Relaxed surfaces of VBiO4 (P-4)

Miller indices refer to the conventional cell with roughly a = 5.2 Å, c = 9.3 Å. A slab's termination, or an adsorbate's site, needn't be the most stable one. Unless it was free, the lattice is the bulk crystal's, which may come from another functional.

A (001) slab (6 Bi, 24 O and 6 V atoms), relaxed in r2SCAN:
36
Lattice="5.1413 0 0 0 5.1413 0 0 0 30.9544" pbc="T T F"
O 0.76 1.423 7.306
O 4.381 3.718 7.306
V 0 2.571 8.235
Bi 2.571 0 8.282
O 3.804 1.743 9.118
O 1.337 3.399 9.118
O 1.275 0.749 10.095
O 3.866 4.392 10.095
V 0 0 11.028
Bi 2.571 2.571 10.98
O 4.397 1.237 11.952
O 0.745 3.904 11.952
O 1.72 1.272 12.937
O 3.421 3.87 12.937
V 2.571 0 13.776
Bi 0 2.571 13.936
O 3.61 0.844 14.819
O 1.532 4.297 14.819
O 0.844 1.532 16.136
O 4.297 3.61 16.136
Bi 2.571 0 17.019
V 0 2.571 17.178
O 3.87 1.72 18.018
O 1.272 3.421 18.018
O 1.237 0.745 19.003
O 3.904 4.397 19.003
V 0 0 19.927
Bi 2.571 2.571 19.975
O 4.392 1.275 20.86
O 0.749 3.866 20.86
O 1.743 1.337 21.836
O 3.399 3.804 21.836
V 2.571 0 22.72
Bi 0 2.571 22.672
O 3.718 0.76 23.649
O 1.423 4.381 23.649
